Relaxed structures from a DFT study of these cases:
- a Si dangling bond (backed by three O) with added H near the interface of SiO2 on Si(001)
- a Si dangling bond (backed by three O) near the interface of SiO2 on Si(001)

They can include metastable forms and reference structures, such as a clean host or a free molecule. Learned potentials proposed many of the starting structures, and made any amorphous part.

A periodic cell (H7O86Si166, charge -1), relaxed in r2SCAN:
259
Lattice="12.1738 0 0 0 12.1738 0 -0.3008 0.1299 29.8115" pbc="T T T"
O 0.952 8.341 0
O 5.969 6.089 0.083
Si 9.337 11.269 0.09
O 3.806 1.398 0.22
Si 2.441 8.974 0.378
Si 2.253 0.925 0.513
O 10.384 10.105 0.475
Si 4.487 5.56 0.618
Si 7.464 6.652 0.614
Si 11.704 7.695 0.597
Si 7.099 10.581 0.617
Si 5.284 1.937 0.693
Si 11.898 3.927 0.703
Si 9.548 3.294 0.857
O 9.865 0.31 1.014
Si 2.312 10.995 1.676
Si 3.512 7.357 1.792
Si 6.106 0.093 1.919
Si 1.107 2.448 1.918
Si 7.198 8.602 1.913
Si 10.891 9.445 1.903
Si 8.412 4.994 1.991
Si 12.093 5.889 1.957
Si 4.823 3.754 2.064
Si 9.652 1.414 2.201
Si 0.501 10.431 3.15
Si 4.165 11.575 3.138
Si 1.761 6.656 3.233
Si 5.319 8.021 3.218
Si 2.911 3.154 3.294
Si 9.03 9.108 3.319
Si 7.799 0.707 3.425
Si 11.577 1.803 3.429
Si 6.652 4.308 3.388
Si 10.241 5.569 3.361
Si 3.54 1.238 4.55
Si 1.12 8.563 4.525
Si 5.991 6.196 4.626
Si 4.75 9.816 4.614
Si 10.873 3.698 4.676
Si 2.36 4.934 4.702
Si 9.648 7.356 4.743
Si 8.438 10.978 4.659
Si 12.119 12.129 4.707
Si 7.205 2.505 4.774
Si 1.774 0.626 6.006
Si 5.33 1.855 6.007
Si 0.518 4.324 6.032
Si 4.199 5.543 6.023
Si 7.799 6.752 6.048
Si 11.519 7.984 6.004
Si 2.926 9.17 5.959
Si 6.591 10.384 6.001
Si 10.259 11.574 6.037
Si 9.065 3.09 6.068
Si 5.984 0.04 7.368
Si 9.669 1.246 7.391
Si 1.141 2.473 7.358
Si 4.775 3.694 7.373
Si 8.429 4.92 7.404
Si -0.074 6.152 7.381
Si 3.566 7.369 7.366
Si 7.206 8.577 7.401
Si 10.88 9.772 7.407
Si 2.356 10.982 7.369
Si 7.822 0.655 8.727
Si 11.496 1.873 8.738
Si 2.956 3.095 8.733
Si 10.271 5.538 8.742
Si 1.754 6.742 8.74
Si 0.532 10.409 8.75
Si 4.171 11.591 8.739
Si 6.6 4.288 8.751
Si 5.388 7.954 8.758
Si 9.045 9.162 8.765
Si -0.07 0.069 10.113
Si 3.563 1.263 10.089
Si 7.234 2.475 10.11
Si 10.9 3.709 10.102
Si 2.374 4.916 10.107
Si 5.989 6.11 10.127
Si 9.641 7.322 10.13
Si 1.127 8.565 10.088
Si 4.786 9.783 10.109
Si 8.439 11.016 10.097
Si 5.394 1.863 11.447
Si 2.953 9.153 11.442
Si 1.751 0.675 11.483
Si 9.066 3.117 11.464
Si 0.571 4.293 11.471
Si 4.173 5.511 11.518
Si 7.819 6.695 11.505
Si 11.483 7.943 11.456
Si 6.613 10.412 11.456
Si 10.265 11.644 11.457
Si 6.002 0.065 12.827
Si 9.69 1.317 12.828
Si -0.028 6.119 12.811
Si 7.192 8.566 12.785
Si 10.84 9.784 12.77
Si 2.341 10.975 12.774
Si 1.194 2.501 12.895
Si 4.812 3.657 12.854
Si 8.452 4.88 12.917
Si 3.539 7.363 12.857
Si 8.994 9.215 14.119
Si 0.508 10.338 14.098
Si 4.153 11.565 14.139
Si 7.836 0.761 14.163
Si 11.507 1.928 14.223
Si 10.362 5.527 14.19
Si 5.384 7.995 14.171
Si 3.057 3.027 14.296
Si 6.588 4.244 14.284
Si 1.744 6.709 14.255
Si 9.723 7.419 15.435
Si 8.379 11.081 15.443
Si -0.085 12.173 15.425
Si 5.997 6.186 15.501
Si 3.608 1.114 15.636
Si 2.515 4.908 15.615
Si 1.064 8.556 15.569
Si 4.796 9.798 15.564
Si 7.163 2.408 15.75
Si 10.944 3.743 15.655
Si 7.96 6.613 16.68
Si 10.293 11.454 16.725
Si 1.791 0.116 16.817
Si 2.851 9.362 16.828
Si 6.466 10.932 16.808
Si 8.903 3.569 16.892
Si 11.255 8.47 16.888
Si 5.559 1.061 17.008
Si 0.705 4.352 16.966
Si 4.324 5.592 17.02
O 8.301 5.078 17.137
O 10.748 9.971 17.251
O 2.335 10.83 17.323
H 4.813 4.362 17.713
O 0.462 5.804 17.663
H 10.046 0.162 17.896
O 7.884 7.637 17.947
O 1.281 0.771 18.215
O 1.059 3.351 18.206
O 3.1 8.437 18.171
O 6.929 10.166 18.199
O 9.244 3.099 18.422
O 11.324 7.845 18.389
Si 4.178 7.315 18.664
Si 11.719 6.364 18.878
Si 7.071 8.688 18.868
O 10.404 5.443 18.966
O 5.571 8.088 18.976
Si 1.604 2.096 19.069
Si 4.629 1.354 19.209
O 3.218 2.199 19.243
Si 9.698 4.135 19.599
O 4.348 12.017 19.765
O 3.745 6.704 20.123
O 5.647 2.132 20.197
O 0.37 6.402 20.235
O 7.86 8.816 20.265
O 8.431 4.638 20.43
O 0.815 1.974 20.473
O 10.791 3.391 20.483
H 2.185 10.97 20.578
O 6.089 5.683 20.783
O 8.044 1.462 21.026
Si 3.522 11.351 21.026
O 10.619 0.849 21.136
H 2.459 7.874 21.092
Si 11.555 2.179 21.204
O 8.717 11.133 21.167
Si 4.727 6.323 21.384
Si 6.604 2.013 21.502
Si 7.301 4.915 21.53
Si 8.181 9.671 21.622
O 4.309 10.056 21.585
Si 9.132 0.433 21.654
Si 0.56 6.973 21.743
O 1.801 8.01 21.781
O 6.78 3.497 22.121
O 3.429 0.292 22.195
O 5.098 7.658 22.197
O 11.408 7.717 22.225
O 4.002 5.206 22.289
O 6.771 9.755 22.409
O 5.937 1.029 22.613
O 0.821 5.638 22.627
O 9.288 9.052 22.584
Si 5.259 9.221 22.585
O 11.779 2.641 22.731
O 7.8 5.844 22.752
O 3.989 2.647 23.099
Si 4.412 1.097 23.191
O 9.982 4.565 23.191
O 9.023 0.585 23.258
Si 10.472 8.307 23.421
Si 3.9 4.183 23.542
Si 11.004 3.507 23.866
Si 8.982 5.66 23.856
O 9.753 7.025 24.144
O 2.463 4.367 24.235
Si 1.122 5.251 24.16
O 4.871 9.403 24.153
O 11.29 0.242 24.444
O 11.354 9.143 24.451
Si 9.85 0.935 24.599
O 5.061 4.508 24.629
O 4.313 0.456 24.678
O -0.078 4.318 24.738
O 10.1 2.526 24.771
O 1.739 12.113 24.846
O 1.3 6.591 25.009
O 4.681 7.031 25.138
O 8.384 5.074 25.235
Si 5.314 8.492 25.431
Si 0.263 12.143 25.545
O 6.925 8.479 25.561
Si 3.096 0.133 25.709
O 9.393 9.428 25.728
Si 4.927 5.595 25.826
O 9.022 0.452 25.878
Si 11.065 9.397 26.183
O -0.079 10.761 26.256
Si 1.1 7.323 26.44
O 0.344 1.327 26.509
O 2.193 8.523 26.502
Si 8.006 9.273 26.484
O 11.817 7.924 26.599
O 2.945 1.407 26.713
Si 7.736 5.076 26.703
O 6.277 5.768 26.686
O 3.244 11.02 26.672
O 3.712 5.126 26.759
O 7.384 10.753 26.803
O 4.731 8.987 26.86
Si 8.219 12.089 27.149
O 7.417 3.565 27.17
Si 3.236 9.503 27.219
Si 1.567 1.908 27.42
O 1.745 3.521 27.635
O 1.436 6.175 27.574
H 10.678 9.614 27.611
O 7.21 1.043 27.719
O 8.716 5.861 27.735
Si 2.494 4.966 27.796
O 8.183 8.475 27.898
Si 7.256 2.515 28.373
O 9.257 11.781 28.352
Si 8.725 7.183 28.706
O 2.972 9.445 28.825
O 1.28 1.179 28.852
H -0.168 4.298 29.11
O 5.879 2.625 29.241
H 5.994 10.492 29.198
O 8.539 2.786 29.323
O 3.176 5.128 29.268
O 10.228 7.408 29.326

A periodic cell (H7O86Si166, charge -1), relaxed in r2SCAN:
259
Lattice="12.1738 0 0 0 12.1738 0 -0.3008 0.1299 29.8115" pbc="T T T"
O 5.968 6.071 0.092
Si 9.372 11.259 0.078
O 3.818 1.375 0.219
Si 2.471 8.936 0.381
Si 2.263 0.917 0.525
O 10.426 10.099 0.463
Si 4.476 5.549 0.615
Si 11.726 7.681 0.612
Si 7.126 10.57 0.607
Si 5.295 1.905 0.707
Si 11.913 3.911 0.718
Si 7.46 6.622 0.65
Si 9.563 3.284 0.878
O 9.88 0.308 0.998
Si 2.329 10.973 1.664
Si 3.52 7.335 1.816
Si 6.122 0.068 1.926
Si 1.118 2.432 1.936
Si 7.206 8.593 1.916
Si 10.91 9.438 1.907
Si 8.414 4.97 2.017
Si 12.1 5.873 1.969
Si 4.822 3.737 2.056
Si 9.665 1.395 2.206
Si 4.175 11.556 3.141
Si 5.329 8.013 3.23
Si 0.52 10.417 3.152
Si 2.921 3.142 3.305
Si 1.764 6.643 3.251
Si 9.043 9.098 3.318
Si 7.812 0.69 3.43
Si 11.585 1.784 3.439
Si 6.644 4.289 3.397
Si 10.247 5.557 3.374
Si 1.127 8.553 4.538
Si 3.549 1.222 4.556
Si 5.996 6.184 4.634
Si 4.754 9.804 4.627
Si 10.879 3.683 4.685
Si 2.365 4.92 4.715
Si 9.655 7.349 4.75
Si 8.448 10.964 4.666
Si -0.042 12.112 4.715
Si 7.207 2.488 4.78
Si 1.783 0.615 6.015
Si 5.335 1.842 6.017
Si 0.522 4.311 6.044
Si 4.203 5.536 6.034
Si 11.523 7.977 6.016
Si 2.931 9.161 5.973
Si 6.598 10.375 6.01
Si 10.267 11.562 6.044
Si 9.066 3.08 6.074
Si 7.804 6.744 6.054
Si 9.672 1.237 7.396
Si 1.145 2.461 7.368
Si 4.778 3.685 7.381
Si 8.432 4.912 7.411
Si -0.071 6.142 7.391
Si 3.57 7.361 7.38
Si 7.208 8.567 7.409
Si 10.882 9.763 7.419
Si 2.361 10.974 7.383
Si 5.989 12.204 7.379
Si 7.826 0.649 8.737
Si 11.495 1.867 8.746
Si 2.958 3.089 8.743
Si 6.602 4.283 8.759
Si 10.272 5.532 8.751
Si 1.755 6.735 8.751
Si 5.391 7.95 8.771
Si 9.044 9.155 8.776
Si 0.532 10.404 8.762
Si 4.176 11.585 8.752
Si -0.075 0.064 10.124
Si 3.566 1.26 10.1
Si 7.236 2.472 10.12
Si 10.899 3.704 10.113
Si 2.373 4.91 10.12
Si 5.99 6.105 10.138
Si 9.639 7.315 10.141
Si 1.127 8.559 10.098
Si 4.791 9.779 10.124
Si 8.438 11.009 10.107
Si 2.952 9.151 11.449
Si 1.746 0.678 11.488
Si 5.396 1.862 11.459
Si 9.065 3.118 11.477
Si 0.566 4.294 11.485
Si 4.174 5.506 11.529
Si 7.817 6.692 11.519
Si 11.48 7.939 11.466
Si 6.616 10.412 11.476
Si 10.259 11.637 11.468
Si 6.001 0.068 12.846
Si 9.677 1.311 12.835
Si -0.037 6.12 12.829
Si 7.195 8.564 12.804
Si 10.834 9.776 12.783
Si 2.334 10.978 12.774
Si 1.189 2.502 12.904
Si 4.817 3.655 12.87
Si 8.45 4.88 12.935
Si 3.538 7.361 12.861
Si 8.997 9.209 14.145
Si 0.505 10.339 14.1
Si 4.138 11.57 14.142
Si 7.833 0.767 14.191
Si 11.494 1.922 14.222
Si 10.351 5.54 14.215
Si 5.378 7.993 14.178
Si 3.054 3.031 14.303
Si 6.59 4.244 14.308
Si 1.743 6.715 14.261
Si -0.102 12.17 15.424
Si 6.001 6.192 15.513
Si 9.717 7.425 15.488
Si 8.369 11.076 15.459
Si 3.593 1.117 15.645
Si 2.521 4.919 15.616
Si 1.065 8.565 15.575
Si 4.775 9.8 15.556
Si 10.923 3.732 15.652
Si 7.158 2.411 15.792
Si 7.937 6.649 16.736
Si 10.282 11.462 16.74
Si 1.769 0.121 16.82
Si 2.845 9.369 16.847
Si 6.438 10.927 16.8
Si 8.898 3.597 16.935
Si 0.691 4.347 16.931
Si 11.273 8.49 16.915
Si 5.538 1.041 17.022
Si 4.325 5.613 17.03
O 8.289 5.103 17.172
O 10.761 9.989 17.265
O 2.322 10.84 17.336
O 0.383 5.804 17.584
H 4.807 4.374 17.714
H 10.041 0.186 17.899
O 7.819 7.676 17.978
O 1.237 0.793 18.203
O 1.067 3.379 18.189
O 3.093 8.443 18.186
O 6.839 10.181 18.191
O 11.411 7.888 18.423
O 9.281 3.159 18.464
Si 4.181 7.327 18.693
Si 11.747 6.38 18.863
Si 1.594 2.117 19.05
O 10.385 5.54 19.025
Si 7.058 8.749 18.962
O 5.547 8.105 19.061
Si 4.593 1.292 19.23
O 3.206 2.176 19.22
Si 9.702 4.211 19.642
O 4.265 11.971 19.815
O 3.703 6.63 20.101
O 5.596 2.079 20.222
O 0.512 6.329 20.154
O 7.89 8.967 20.272
O 0.825 2.037 20.465
O 10.825 3.507 20.529
O 8.418 4.669 20.474
H 1.983 11.195 20.59
O 6.069 5.724 20.835
O 8.018 1.477 20.998
O 10.625 0.936 21.062
O 8.827 11.165 21.095
Si 3.355 11.38 21.06
Si 11.564 2.245 21.19
H 2.411 8.165 21.228
Si 4.655 6.287 21.39
Si 6.584 1.994 21.504
Si 9.152 0.465 21.592
Si 7.266 4.919 21.558
Si 0.634 6.843 21.68
O 3.874 9.976 21.673
Si 8.099 9.827 21.818
O 1.708 8.027 21.865
O 6.415 9.789 21.946
O 6.73 3.49 22.107
O 3.399 0.322 22.235
O 11.392 7.373 22.18
O 4.86 7.623 22.246
O 3.999 5.117 22.294
O 9.233 8.689 22.255
Si 5.059 9.214 22.494
O 5.931 1.033 22.648
O 0.999 5.534 22.567
O 11.796 2.642 22.742
O 7.757 5.79 22.829
O 9.086 0.746 23.197
Si 4.414 1.072 23.231
O 3.967 2.616 23.242
O 9.976 4.538 23.227
Si 10.371 8.113 23.174
H 8.147 10.44 23.217
Si 3.931 4.171 23.602
Si 11.038 3.511 23.879
Si 8.958 5.611 23.895
Si 1.175 5.258 24.14
O 11.226 9.126 24.139
O 4.942 9.418 24.124
O 9.727 6.992 24.184
O 11.304 0.217 24.43
O 2.53 4.429 24.36
Si 9.877 0.967 24.565
O 4.306 0.38 24.704
O -0.038 4.349 24.719
O 5.11 4.517 24.669
O 10.199 2.53 24.847
O 1.229 6.658 24.937
O 1.724 11.986 24.923
O 4.789 7.05 25.129
O 8.408 5.032 25.294
Si 5.42 8.52 25.382
O 7.047 8.5 25.545
Si 0.238 12.122 25.558
Si 11.174 9.341 25.744
Si 3.104 12.255 25.744
O 9.057 0.437 25.841
Si 4.975 5.622 25.845
O 9.6 9.408 26.096
O -0.218 10.699 26.223
Si 1.141 7.352 26.391
O 0.334 1.268 26.546
O 11.876 8.088 26.53
O 2.269 8.51 26.475
Si 8.069 9.249 26.56
O 2.929 1.388 26.701
O 6.308 5.774 26.74
Si 7.751 5.053 26.752
O 3.728 5.214 26.775
O 4.824 9.002 26.823
O 7.466 10.737 26.801
O 3.27 11.006 26.755
Si 8.291 12.084 27.136
O 7.411 3.545 27.203
Si 3.327 9.466 27.228
Si 1.57 1.905 27.423
O 1.398 6.18 27.508
O 1.76 3.528 27.595
O 7.28 1.015 27.737
Si 2.489 4.988 27.771
O 8.742 5.833 27.78
O 8.145 8.436 27.964
O 9.339 11.738 28.329
Si 7.281 2.486 28.398
Si 8.731 7.148 28.76
O 3.037 9.341 28.825
O 1.286 1.204 28.864
H -0.154 4.28 29.123
H 6.022 10.486 29.185
O 5.898 2.572 29.251
O 8.563 2.775 29.34
O 3.135 5.163 29.259
O 10.258 7.434 29.306
O 0.67 8.451 29.799

A periodic cell (H7O86Si166, charge -1), relaxed in r2SCAN:
259
Lattice="12.1738 0 0 0 12.1738 0 -0.3008 0.1299 29.8115" pbc="T T T"
O 0.957 8.345 0.002
O 5.962 6.086 0.105
Si 9.357 11.271 0.089
O 3.808 1.406 0.207
Si 2.455 8.963 0.402
Si 2.256 0.944 0.53
O 10.418 10.115 0.47
Si 4.473 5.566 0.638
Si 11.715 7.694 0.623
Si 7.115 10.582 0.617
Si 5.288 1.942 0.687
Si 11.905 3.927 0.729
Si 7.453 6.633 0.663
Si 9.556 3.305 0.888
O 9.87 0.329 0.993
Si 2.32 11 1.674
Si 3.513 7.356 1.825
Si 6.114 0.097 1.912
Si 1.115 2.453 1.945
Si 7.201 8.605 1.925
Si 10.902 9.452 1.913
Si 8.412 4.987 2.031
Si 12.097 5.888 1.978
Si 4.82 3.751 2.068
Si 9.659 1.411 2.206
Si 4.173 11.577 3.138
Si 5.324 8.025 3.237
Si 0.513 10.432 3.157
Si 2.919 3.156 3.313
Si 1.761 6.656 3.259
Si 9.037 9.109 3.324
Si 7.805 0.704 3.425
Si 11.58 1.797 3.44
Si 6.644 4.301 3.406
Si 10.246 5.571 3.384
Si 1.122 8.565 4.541
Si 3.547 1.235 4.557
Si 5.993 6.195 4.641
Si 4.75 9.821 4.623
Si 10.879 3.693 4.69
Si 2.365 4.933 4.722
Si 8.441 10.977 4.663
Si -0.048 12.125 4.716
Si 7.209 2.498 4.781
Si 9.652 7.361 4.757
Si 1.781 0.624 6.012
Si 5.336 1.851 6.014
Si 0.524 4.318 6.048
Si 4.203 5.544 6.041
Si 11.522 7.985 6.02
Si 2.929 9.172 5.97
Si 6.593 10.384 6.006
Si 10.262 11.57 6.04
Si 9.068 3.086 6.076
Si 7.802 6.751 6.058
Si 5.99 0.039 7.372
Si 9.674 1.24 7.394
Si 1.149 2.466 7.369
Si 4.781 3.689 7.381
Si 8.434 4.917 7.412
Si -0.07 6.148 7.393
Si 3.567 7.371 7.379
Si 7.203 8.577 7.407
Si 10.879 9.772 7.417
Si 2.359 10.983 7.378
Si 7.828 0.648 8.73
Si 11.499 1.865 8.741
Si 2.965 3.087 8.744
Si 4.176 11.597 8.74
Si 6.608 4.281 8.757
Si 10.274 5.534 8.752
Si 1.756 6.738 8.754
Si 5.388 7.958 8.768
Si 9.04 9.163 8.77
Si 0.533 10.409 8.756
Si -0.07 0.065 10.122
Si 3.569 1.256 10.105
Si 7.241 2.463 10.114
Si 10.9 3.697 10.106
Si 2.379 4.905 10.117
Si 5.989 6.105 10.124
Si 9.638 7.325 10.13
Si 1.131 8.568 10.094
Si 4.793 9.798 10.111
Si 8.439 11.013 10.108
Si 2.961 9.175 11.436
Si 1.748 0.669 11.494
Si 5.408 1.849 11.458
Si 9.07 3.098 11.47
Si 0.57 4.274 11.473
Si 4.184 5.498 11.521
Si 7.815 6.691 11.499
Si 11.478 7.953 11.453
Si 6.612 10.419 11.472
Si 10.265 11.641 11.466
Si 9.693 1.302 12.849
Si -0.039 6.115 12.779
Si 3.567 7.382 12.82
Si 7.193 8.562 12.782
Si 10.844 9.789 12.785
Si 2.337 10.977 12.795
Si 6.011 0.064 12.865
Si 1.186 2.483 12.911
Si 4.821 3.637 12.861
Si 8.439 4.868 12.897
Si 10.345 5.516 14.148
Si 8.989 9.216 14.116
Si 0.502 10.352 14.132
Si 7.855 0.753 14.21
Si 1.752 6.747 14.164
Si 5.397 7.98 14.174
Si 4.145 11.572 14.164
Si 11.502 1.905 14.258
Si 3.058 3.011 14.292
Si 6.601 4.219 14.292
Si 9.701 7.394 15.391
Si 2.523 4.972 15.485
Si 5.999 6.155 15.501
Si 1.057 8.525 15.545
Si 8.385 11.054 15.483
Si -0.093 12.164 15.508
Si 10.918 3.76 15.627
Si 4.785 9.782 15.56
Si 3.587 1.108 15.682
Si 7.196 2.414 15.798
Si 7.963 6.594 16.671
Si 0.75 4.322 16.792
Si 2.841 9.308 16.815
Si 6.438 10.932 16.811
Si 10.302 11.358 16.796
Si 1.792 0.082 16.912
Si 11.251 8.357 16.865
Si 5.562 1.067 17.03
Si 8.943 3.582 16.975
Si 4.287 5.562 16.974
O 8.365 5.103 17.206
O 10.772 9.859 17.277
O 2.332 10.768 17.321
O 1.324 3.045 17.595
H 4.729 4.293 17.626
O 0.587 5.573 17.81
O 7.863 7.673 17.886
H 10.049 12.194 17.996
O 3.058 8.375 18.153
O 6.85 10.161 18.213
O 11.306 7.619 18.308
O 1.366 0.643 18.381
O 9.304 3.071 18.472
Si 4.127 7.245 18.65
Si 7.004 8.663 18.826
Si 1.625 2.155 18.922
Si 11.811 6.22 18.942
O 5.525 8.029 18.928
Si 4.617 1.384 19.23
O 3.233 2.248 19.212
O 10.572 5.26 19.232
Si 9.744 3.969 19.788
O 4.324 12.046 19.805
O 0.663 2.579 20.097
O 3.716 6.619 20.095
O 5.599 2.168 20.246
O 0.553 6.527 20.217
O 7.782 8.768 20.23
O 8.398 4.615 20.427
H 2.136 11.002 20.577
O 10.568 3.103 20.79
O 6.051 5.686 20.816
Si 3.464 11.397 21.042
O 10.556 0.709 21.112
O 7.965 1.461 21.065
O 8.57 11.138 21.098
Si 11.76 1.926 21.277
Si 4.665 6.309 21.383
Si 6.554 2.04 21.549
Si 7.281 4.915 21.529
H 2.051 8.684 21.489
Si 8.069 9.684 21.54
Si 9.082 0.415 21.613
H 0.588 0.867 21.616
O 4.178 10.067 21.645
Si 0.587 6.99 21.753
O 11.345 7.71 22.059
O 1.847 7.952 22.076
O 3.364 0.322 22.221
O 6.744 3.522 22.172
O 5.013 7.662 22.188
O 3.961 5.208 22.332
O 6.682 9.756 22.356
O 9.19 9.062 22.506
Si 5.184 9.215 22.577
O 5.856 1.089 22.677
O 0.743 5.684 22.682
O 7.778 5.869 22.75
O 11.859 2.67 22.789
O 8.964 0.494 23.246
Si 4.327 1.129 23.228
O 3.854 2.666 23.204
O 9.975 4.614 23.196
Si 10.386 8.271 23.218
Si 3.825 4.216 23.599
Si 10.99 3.512 23.819
Si 8.957 5.678 23.842
O 9.732 7.073 24.1
Si 1.025 5.29 24.215
O 11.271 9.184 24.234
O 4.907 9.41 24.175
O 2.413 4.49 24.325
O 11.242 0.242 24.47
Si 9.789 0.948 24.543
O 4.224 0.441 24.702
O 10.024 2.536 24.692
O 4.997 4.5 24.695
O -0.16 4.347 24.787
O 1.657 12.009 24.972
O 1.117 6.66 25.062
O 4.78 7.048 25.139
O 8.367 5.153 25.251
Si 5.393 8.511 25.436
O 7.021 8.516 25.591
Si 0.173 12.184 25.6
Si 3.048 0.116 25.763
Si 11.152 9.405 25.84
O 9.01 0.475 25.871
Si 4.916 5.615 25.861
O 9.556 9.446 26.097
O 11.897 10.777 26.318
Si 1.083 7.39 26.491
O 2.224 8.54 26.514
O 0.276 1.342 26.568
O 11.831 8.158 26.649
Si 8.037 9.28 26.604
O 2.878 1.417 26.728
Si 7.733 5.084 26.72
O 3.268 11.028 26.75
O 3.649 5.274 26.788
O 6.254 5.734 26.754
O 7.423 10.765 26.82
O 4.786 8.992 26.865
O 7.46 3.556 27.166
Si 8.254 12.112 27.161
Si 3.294 9.495 27.251
Si 1.523 1.951 27.446
O 1.718 3.571 27.624
O 1.356 6.236 27.624
O 7.25 1.041 27.775
Si 2.445 5.027 27.821
O 8.71 5.88 27.754
O 8.137 8.478 28.008
O 9.311 11.743 28.337
Si 7.276 2.532 28.39
Si 8.717 7.163 28.772
O 3.014 9.389 28.848
O 1.252 1.233 28.882
H -0.171 4.297 29.132
O 5.883 2.642 29.235
H 6.018 10.491 29.193
O 8.548 2.818 29.344
O 3.133 5.163 29.29
O 10.246 7.439 29.317
